Relaxed surfaces of TiMnGe (P-62m)

Miller indices refer to the conventional cell with roughly a = 6.5 Å, c = 3.5 Å. A slab's termination, or an adsorbate's site, needn't be the most stable one. Unless it was free, the lattice is the bulk crystal's, which may come from another functional.

A (11-21) slab (15 Ge, 15 Mn and 15 Ti atoms, net moment 38.1 μB), relaxed in r2SCAN with the first 15 atoms held:
45
Lattice="7.544 0 0 -1.1718 7.4525 0 0 0 25.6881" pbc="T T F"
Ti 3.801 0.799 10.801
Ti 0.199 3.879 10.801
Ge 6.372 1.571 11.013
Ge 0.562 6.539 11.013
Ge 4.334 5.068 12.234
Mn 2.731 3.193 12.251
Ti 0.896 1.048 12.657
Mn 5.636 0.005 12.836
Mn -0.871 5.568 12.836
Ti 5.535 2.826 13.243
Ti 1.932 5.906 13.243
Ge 3.467 1.114 13.454
Ge 0.562 3.598 13.454
Mn 4.464 5.221 14.692
Ge 6.067 7.096 14.675
Ge 0.96 1.123 7.089
Mn 5.782 6.762 7.5
Mn 3.232 1.645 7.927
Mn 1.123 3.448 7.927
Ti 3.82 4.468 8.035
Ge 6.443 4.499 8.346
Ge 3.444 7.063 8.346
Ti 6.089 1.87 8.443
Ti 0.901 6.305 8.443
Mn 0.952 1.114 9.698
Ge 2.573 3.01 9.861
Ti 5.53 6.468 10.209
Mn 4.973 3.571 10.315
Mn 2.755 5.467 10.315
Ti 2.593 3.033 15.132
Mn 2.035 0.185 15.342
Mn -0.133 2.039 15.342
Ti 4.838 0.462 15.666
Ti -0.295 4.851 15.666
Ge 5.182 3.136 15.846
Ge 2.293 5.606 15.846
Mn 6.139 7.18 17.2
Ge 1.373 1.606 17.378
Ti 4.372 5.113 17.476
Mn 3.748 2.161 17.695
Mn 1.553 4.039 17.695
Ti 6.49 2.524 17.971
Ti 1.486 6.803 17.971
Ge 5.135 0.173 18.396
Ge -0.626 5.099 18.396

A (20-21) slab (30 Ge, 30 Mn and 30 Ti atoms, net moment 75.6 μB), relaxed in r2SCAN with the first 28 atoms held:
90
Lattice="9.8054 0 0 -4.4705 12.4641 0 0 0 25.9328" pbc="T T F"
Ti 8.516 1.601 11.109
Ge 0.432 3.672 11.094
Ti 6.281 7.833 11.109
Ge -1.803 9.904 11.094
Mn 5.901 0.334 11.843
Mn 3.666 6.566 11.843
Ge 0.432 0.155 12.592
Ti 0.842 5.882 12.577
Ge -1.803 6.387 12.592
Ti -1.393 12.114 12.577
Mn 4.202 2.399 12.982
Ge 6.669 2.392 12.966
Mn -1.236 3.965 12.951
Ti 5.745 4.968 12.966
Mn 1.966 8.631 12.982
Ge 4.433 8.624 12.966
Mn -3.472 10.197 12.951
Ti 3.509 11.2 12.966
Ge 3.1 4.629 13.341
Ge 0.864 10.861 13.341
Ti 1.378 2.558 13.356
Ti -0.857 8.79 13.356
Mn 8.569 1.29 14.09
Mn 6.334 7.522 14.09
Ti 5.745 0.607 14.824
Ge 3.1 1.112 14.839
Ti 3.509 6.839 14.824
Ge 0.864 7.344 14.839
Mn -3.841 10.909 7.545
Ge 2.717 4.553 8.01
Ge 0.515 10.69 7.991
Ge 1.323 0.693 8.176
Ge -0.828 6.483 8.234
Ti 5.274 3.982 8.289
Ti 3.114 10.251 8.268
Mn 0.99 8.247 8.405
Mn 8.702 0.442 8.517
Mn 3.294 2.156 8.472
Ti 0.395 3.159 8.58
Mn 6.572 6.628 8.595
Ge 5.31 8.783 8.629
Ti -1.773 9.147 8.615
Ge 7.557 2.678 8.679
Ti 5.887 0.545 8.979
Ti 3.641 6.786 9.019
Mn -1.313 11.798 9.338
Mn 1.046 5.611 9.555
Ti 7.993 4.875 10.325
Ti 5.768 11.142 10.301
Ge 5.358 5.403 10.427
Ge 3.123 11.65 10.422
Mn 1.474 1.394 10.644
Mn -0.778 7.597 10.611
Ge 3.96 1.347 10.712
Mn 5.897 2.939 10.65
Ti 3.079 4 10.735
Ge 1.727 7.677 10.724
Mn 3.705 9.203 10.661
Ti 0.836 10.258 10.724
Ge -0.445 3.381 15.206
Ti -1.381 5.937 15.207
Ge -2.625 9.541 15.227
Ti -3.636 12.149 15.197
Mn 6.871 3.294 15.262
Mn 1.542 4.91 15.323
Mn 4.662 9.537 15.29
Mn -0.732 11.155 15.286
Ge 5.777 5.553 15.517
Ge 3.515 11.791 15.505
Ti 4.065 3.469 15.609
Ti 1.806 9.716 15.627
Mn 1.386 2.218 16.38
Mn -0.71 8.498 16.587
Ti 8.396 1.5 16.917
Ti 6.26 7.682 16.957
Ge 5.771 2.043 17.254
Ti 1.337 6.743 17.318
Ge 3.68 8.195 17.315
Ti 3.434 0.732 17.352
Mn 4.062 5.724 17.35
Mn 1.849 12.057 17.4
Mn -0.216 4.298 17.514
Mn -2.636 10.582 17.479
Ti 6.811 4.443 17.61
Ge 2.293 4.082 17.698
Ti 4.384 10.754 17.677
Ge -0.177 10.708 17.761
Ge 0.74 0.337 17.914
Ge -1.389 6.49 17.951
Mn 1.789 9.404 18.374

A (0001) slab (9 Ge, 9 Mn and 9 Ti atoms, net moment 22.4 μB), relaxed in r2SCAN with the first 9 atoms held:
27
Lattice="6.6208 0 0 -3.3104 5.7338 0 0 0 23.7407" pbc="T T F"
Mn 1.678 0 10.966
Mn -0.839 1.453 10.966
Ge 3.31 1.911 10.966
Ge 0 3.823 10.966
Mn 2.471 4.28 10.966
Ge 0 0 12.774
Ti 3.884 0 12.774
Ti 1.368 2.37 12.774
Ti -1.942 3.364 12.774
Mn 1.734 0 7.365
Mn -0.867 1.502 7.365
Ge 3.31 1.911 7.363
Ge 0 3.823 7.363
Mn 2.443 4.232 7.365
Ge 0 0 9.128
Ti 3.901 0 9.159
Ti 1.36 2.355 9.159
Ti -1.95 3.378 9.159
Ge 3.31 1.911 14.545
Ge 0 3.823 14.545
Mn 1.654 0 14.678
Mn -0.827 1.433 14.678
Mn 2.483 4.301 14.678
Ti 3.974 0 16.189
Ti 1.323 2.292 16.189
Ti -1.987 3.442 16.189
Ge 0 0 16.655

A (10-11) slab (12 Ge, 12 Mn and 12 Ti atoms, net moment 31.2 μB), relaxed in r2SCAN with the first 14 atoms held:
36
Lattice="6.6208 0 0 3.3104 6.7789 0 0 0 26.6698" pbc="T T F"
Mn 5.782 0.7 11.184
Ge 3.31 0.313 11.428
Ti 3.884 2.894 11.938
Ge 6.621 2.894 11.938
Ge 3.31 5.475 12.448
Mn 5.782 5.088 12.692
Ti 1.368 0.889 13.202
Mn 8.299 3.858 13.467
Ti 4.679 0.048 13.733
Mn 5.782 2.629 14.243
Ge 3.31 2.242 14.487
Ti 3.884 4.823 14.997
Ge 6.621 4.823 14.997
Ge 6.621 0.625 15.507
Mn 1.738 0.134 7.541
Ti 8.02 2.971 7.91
Ge 6.672 5.194 8.251
Mn 9.108 5.575 8.29
Ge 6.435 1.089 8.672
Ti 3.854 0.955 9.003
Ge 3.4 3.531 9.365
Mn 5.825 3.273 9.627
Ti 4.686 5.789 10.124
Mn 1.645 1.915 10.339
Ti 7.989 4.899 10.694
Mn 2.489 0.252 15.871
Ti 1.383 2.829 16.232
Mn 8.311 5.754 16.554
Ti 4.691 1.923 16.781
Mn 5.857 4.489 17.335
Ge 3.423 4.172 17.641
Ti 3.952 6.746 17.898
Ge 6.71 6.717 18.265
Mn 2.392 2.101 18.606
Ge 6.535 2.413 18.632
Ti 7.894 4.577 18.976
